Relaxed structures from a DFT study of a free-standing (111) film of 10 cation layers cut from monoclinic (P21/c) ZrO2; bare

They can include metastable forms, forms that only their symmetry keeps from distorting, and reference structures, such as a clean host or a free molecule. Many lattices were held, and may come from another functional. Learned potentials proposed many of the starting structures, and made any amorphous part.

A film (80 O and 40 Zr atoms), relaxed in r2SCAN+rVV10:
120
Lattice="7.3283 0 0 -3.1496 6.743 0 0 0 41.8" pbc="T T F"
O -1.158 6.113 7.011
O -0.322 1.231 7.346
O 1.769 5.432 7.277
O 3.486 2.073 7.529
Zr 5.246 0.671 8.014
Zr 1.656 1.071 7.96
Zr -0.134 4.874 8.209
Zr 3.2 4.127 8.28
O 1.287 3.243 8.623
O 5.266 4.124 8.664
O 0.144 6.666 9.139
O 3.122 5.982 9.285
O 5.512 1.638 9.804
O 1.121 0.982 10.011
O 3.284 3.419 10.232
O -0.154 4.418 10.419
Zr 5.306 3.427 10.749
Zr 1.365 2.958 10.861
Zr 6.565 0.23 11.036
Zr -0.48 6.523 11.151
O -2.379 5.533 11.481
O 1.512 6.571 11.675
O -0.462 2.222 11.875
O 2.386 1.531 12.145
O 1.845 3.989 12.588
O 4.707 3.272 12.834
O -0.413 5.629 13.11
O 3.485 6.703 13.275
Zr 1.579 5.723 13.648
Zr -2.332 5.241 13.711
Zr 6.259 2.067 13.943
Zr 2.834 2.554 13.873
O 4.352 1.096 14.319
O 0.913 2.179 14.501
O 3.126 4.518 14.733
O -1.378 3.792 15.009
O -1.868 6.295 15.425
O 0.97 5.579 15.704
O 6.329 1.165 15.919
O 2.89 2.267 16.107
Zr 0.98 1.289 16.477
Zr 4.408 0.815 16.557
Zr -0.905 4.854 16.716
Zr 2.522 4.375 16.797
O 0.612 3.399 17.164
O 4.5 4.502 17.352
O 2.536 0.089 17.575
O 2.211 6.106 17.86
O 4.887 1.872 18.257
O 0.38 1.146 18.54
O 2.595 3.467 18.763
O -0.846 4.579 18.949
Zr 4.573 3.602 19.323
Zr 0.669 3.124 19.399
Zr 5.838 0.422 19.558
Zr -1.214 6.689 19.635
O 4.204 5.711 20.007
O 3.912 0.081 20.195
O 6.127 2.402 20.417
O 1.618 1.673 20.702
O 1.151 4.186 21.097
O 3.971 3.457 21.382
O -1.142 5.779 21.604
O 5.895 0.149 21.791
Zr 4.261 5.436 22.241
Zr 0.834 5.915 22.164
Zr 2.1 2.736 22.401
Zr 5.525 2.257 22.476
O 3.615 1.281 22.85
O 0.175 2.392 23.036
O 2.389 4.714 23.26
O 5.21 3.986 23.543
O -2.592 6.497 23.939
O 0.233 5.772 24.225
O 5.597 1.356 24.447
O 2.157 2.462 24.635
Zr 0.247 1.485 25.002
Zr 3.674 1.007 25.083
Zr -1.639 5.045 25.243
Zr 1.789 4.574 25.323
O -0.121 3.594 25.692
O 3.768 4.698 25.881
O 1.799 0.282 26.095
O 1.486 6.309 26.376
O 4.149 2.071 26.789
O -0.356 1.344 27.067
O 1.856 3.681 27.298
O -1.583 4.767 27.48
Zr -0.065 3.31 27.927
Zr 3.837 3.795 27.856
Zr 5.103 0.624 28.088
Zr 1.192 0.141 28.151
O 3.463 5.904 28.525
O 3.183 0.238 28.689
O 5.39 2.593 28.965
O 0.922 1.875 29.212
O 0.385 4.336 29.653
O 3.231 3.643 29.924
O -1.891 6.036 30.124
O 5.148 0.335 30.318
Zr 0.101 6.087 30.648
Zr 3.532 5.636 30.763
Zr 1.402 2.908 30.938
Zr 4.789 2.441 31.049
O 2.922 1.448 31.381
O -0.516 2.451 31.568
O 1.649 4.885 31.787
O 4.585 4.23 31.995
O 3.827 6.631 32.512
O -0.523 5.946 32.661
O 4.831 1.744 33.135
O 1.483 2.626 33.175
Zr -0.431 1.745 33.519
Zr 2.905 0.996 33.591
Zr 1.115 4.799 33.839
Zr 4.852 5.202 33.783
O -0.715 3.796 34.27
O 1.001 0.439 34.522
O 3.093 4.639 34.453
O 0.778 6.5 34.789
